Relaxed crystal structures

Nb3S2 (I4/mmm), relaxed in vdW-DF-cx:
{"group": "I4/mmm", "cell": {"a": 3.33, "c": 14.989}, "sites": [["Nb", "2a", 0, 0, 0], ["Nb", "4e", 0, 0, 0.3897], ["S", "4e", 0, 0, 0.174]]}

Ta3S2 (I4/mmm), relaxed in vdW-DF-cx:
{"group": "I4/mmm", "cell": {"a": 3.308, "c": 15.066}, "sites": [["Ta", "2a", 0, 0, 0], ["Ta", "4e", 0, 0, 0.3913], ["S", "4e", 0, 0, 0.1755]]}
